Relaxed structures: Fm-3m Cu(110) on Fm-3m LuN(100)

6 cells of Cu(110) on 5 of LuN(100), with [1-10] along [01-3]; the film is strained by +4.5% and −1.5% in the plane and −1.3% along its normal. The learned potential PET-MAD placed the film on the substrate, for up to three pairs of terminations. DFT then relaxed up to 6 Å on each side of the interface, with the rest of the substrate held and the rest of the film rigid, and the same atoms of each slab alone.

The interface (Cu60Lu50N50), relaxed in r2SCAN+rVV10:
160
Lattice="3.3346 6.6692 0 -6.6692 3.3346 0 0 0 48" pbc="T T F"
N 0.001 0.001 6.883
Lu -1.666 1.668 6.883
N -3.334 3.335 6.883
N 0.001 3.335 6.883
Lu -5.001 5.002 6.883
Lu -1.666 5.002 6.883
Lu 1.668 5.002 6.883
N -3.334 6.67 6.883
N 0.001 6.67 6.883
Lu -1.666 8.337 6.883
N -1.667 1.67 9.164
Lu -6.668 3.334 9.183
Lu -3.333 3.334 9.183
Lu 0.002 3.334 9.183
N -5.002 5.004 9.164
N -1.668 5.004 9.164
N 1.667 5.004 9.164
Lu -3.333 6.668 9.183
Lu 0.001 6.668 9.183
N -1.667 8.339 9.164
N 0 0 11.524
Lu -1.667 1.667 11.524
N -3.335 3.335 11.524
N 0 3.335 11.524
Lu -5.002 5.002 11.524
Lu -1.667 5.002 11.524
Lu 1.667 5.002 11.524
N -3.335 6.669 11.524
N 0 6.669 11.524
Lu -1.667 8.336 11.524
Lu 0 0 13.882
N -1.667 1.667 13.882
Lu -3.335 3.335 13.882
Lu 0 3.335 13.882
N -5.002 5.002 13.882
N -1.667 5.002 13.882
N 1.667 5.002 13.882
Lu -3.335 6.669 13.882
Lu 0 6.669 13.882
N -1.667 8.336 13.882
N 0 0 16.24
Lu -1.667 1.667 16.24
N -3.335 3.335 16.24
N 0 3.335 16.24
Lu -5.002 5.002 16.24
Lu -1.667 5.002 16.24
Lu 1.667 5.002 16.24
N -3.335 6.669 16.24
N 0 6.669 16.24
Lu -1.667 8.336 16.24
Lu 0 0 18.598
N -1.667 1.667 18.598
Lu -3.335 3.335 18.598
Lu 0 3.335 18.598
N -5.002 5.002 18.598
N -1.667 5.002 18.598
N 1.667 5.002 18.598
Lu -3.335 6.669 18.598
Lu 0 6.669 18.598
N -1.667 8.336 18.598
N 0 0 20.956
Lu -1.667 1.667 20.956
N -3.335 3.335 20.956
N 0 3.335 20.956
Lu -5.002 5.002 20.956
Lu -1.667 5.002 20.956
Lu 1.667 5.002 20.956
N -3.335 6.669 20.956
N 0 6.669 20.956
Lu -1.667 8.336 20.956
Lu 0 0 23.314
N -1.667 1.667 23.314
Lu -3.335 3.335 23.314
Lu 0 3.335 23.314
N -5.002 5.002 23.314
N -1.667 5.002 23.314
N 1.667 5.002 23.314
Lu -3.335 6.669 23.314
Lu 0 6.669 23.314
N -1.667 8.336 23.314
Lu 1.67 5.001 25.635
N -0.006 0.015 25.669
Lu -1.66 1.686 25.67
N -3.333 3.336 25.694
N 0.006 3.322 25.669
Lu -5.009 4.984 25.668
Lu -1.663 4.987 25.666
N -3.325 6.652 25.665
N -0.005 6.684 25.665
Lu -1.668 8.35 25.664
N 1.671 5 27.845
Lu -3.326 6.665 27.939
Lu 0.004 6.661 27.938
N -1.718 8.342 27.931
N -1.677 1.711 27.978
Lu -3.339 3.336 28.045
Lu 0.088 3.349 28.011
N -4.992 4.967 27.974
N -1.609 5.002 27.957
Lu 3.249 6.656 28.012
Cu -1.147 4.918 29.939
Cu -2.122 8.414 29.875
Cu -1.644 2.194 29.989
Cu -5.058 4.584 29.99
Cu -3.89 6.665 30.529
Cu 0.406 6.934 30.534
Cu -0.471 0.466 31.227
Cu 0.379 2.929 31.263
Cu -3.868 2.345 31.434
Cu -2.936 4.498 31.392
Cu 1.53 5.083 31.435
Cu -1.729 6.698 31.533
Cu -1.696 2.482 32.504
Cu -5.117 4.236 32.522
Cu -0.665 4.757 32.545
Cu -2.853 8.617 32.499
Cu -3.999 6.401 32.802
Cu 0.484 6.994 32.822
Cu -0.609 0.559 33.829
Cu 0.442 2.807 33.848
Cu -4.013 2.257 33.881
Cu -2.848 4.436 33.866
Cu 1.579 5.019 33.897
Cu -1.76 6.681 33.947
Cu -1.759 2.502 35.051
Cu -5.093 4.192 35.061
Cu -0.639 4.726 35.088
Cu -2.881 8.637 35.078
Cu -3.982 6.399 35.173
Cu 0.47 6.962 35.181
Cu -0.647 0.568 36.374
Cu -3.981 2.235 36.374
Cu 0.465 2.791 36.374
Cu -2.87 4.458 36.374
Cu 1.576 5.014 36.374
Cu -1.758 6.681 36.374
Cu -1.758 2.514 37.597
Cu -5.092 4.181 37.597
Cu -0.646 4.737 37.597
Cu -3.981 6.404 37.597
Cu 0.465 6.96 37.597
Cu -2.869 8.627 37.597
Cu -0.645 0.573 38.806
Cu -3.979 2.24 38.806
Cu 0.467 2.796 38.806
Cu -2.868 4.463 38.806
Cu 1.578 5.019 38.806
Cu -1.756 6.686 38.806
Cu -1.759 2.514 40.106
Cu -5.093 4.181 40.106
Cu -0.647 4.737 40.106
Cu -3.982 6.405 40.106
Cu 0.465 6.96 40.106
Cu -2.87 8.628 40.106
Cu -0.648 0.567 41.194
Cu -3.983 2.235 41.194
Cu 0.463 2.79 41.194
Cu -2.871 4.458 41.194
Cu 1.575 5.013 41.194
Cu -1.76 6.681 41.194

The strained slab of Fm-3m Cu(110) alone (Cu60), relaxed in r2SCAN+rVV10:
60
Lattice="3.3346 6.6692 0 -6.6692 3.3346 0 0 0 24" pbc="T T F"
Cu -1.746 2.525 6.495
Cu -5.08 4.192 6.495
Cu -0.634 4.748 6.495
Cu -3.969 6.415 6.495
Cu 0.478 6.971 6.495
Cu -2.857 8.638 6.495
Cu -0.634 0.58 7.584
Cu -3.969 2.247 7.584
Cu 0.478 2.803 7.584
Cu -2.857 4.47 7.584
Cu 1.589 5.026 7.584
Cu -1.745 6.693 7.584
Cu -1.745 2.525 8.888
Cu -5.08 4.192 8.888
Cu -0.634 4.748 8.888
Cu -3.968 6.415 8.888
Cu 0.478 6.971 8.888
Cu -2.857 8.639 8.888
Cu -0.634 0.579 10.109
Cu -3.968 2.247 10.109
Cu 0.478 2.802 10.109
Cu -2.857 4.47 10.109
Cu 1.589 5.026 10.109
Cu -1.745 6.693 10.109
Cu -1.746 2.524 11.355
Cu -5.08 4.191 11.355
Cu -0.634 4.747 11.355
Cu -3.969 6.415 11.355
Cu 0.477 6.97 11.355
Cu -2.857 8.638 11.355
Cu -0.634 0.579 12.613
Cu -3.969 2.246 12.613
Cu 0.478 2.802 12.613
Cu -2.857 4.47 12.613
Cu 1.589 5.025 12.613
Cu -1.746 6.693 12.613
Cu -1.745 2.525 13.836
Cu -5.08 4.193 13.836
Cu -0.633 4.748 13.836
Cu -3.968 6.416 13.836
Cu 0.478 6.971 13.836
Cu -2.856 8.639 13.836
Cu -0.632 0.584 15.044
Cu -3.967 2.251 15.044
Cu 0.479 2.807 15.044
Cu -2.855 4.474 15.044
Cu 1.591 5.03 15.044
Cu -1.744 6.698 15.044
Cu -1.746 2.526 16.345
Cu -5.08 4.193 16.345
Cu -0.634 4.749 16.345
Cu -3.969 6.416 16.345
Cu 0.477 6.972 16.345
Cu -2.857 8.639 16.345
Cu -0.635 0.579 17.433
Cu -3.97 2.246 17.433
Cu 0.476 2.802 17.433
Cu -2.858 4.469 17.433
Cu 1.588 5.025 17.433
Cu -1.747 6.692 17.433
